Relaxed crystal structures

FeNi5Al2 (Cmmm), relaxed in r2SCAN:
{"group": "Cmmm", "cell": {"a": 7.239, "b": 6.829, "c": 3.627}, "sites": [["Fe", "2a", 0, 0, 0], ["Ni", "2b", 0.5, 0, 0], ["Ni", "4e", 0.25, 0.25, 0], ["Ni", "4j", 0, 0.2326, 0.5], ["Al", "4h", 0.2713, 0, 0.5]]}
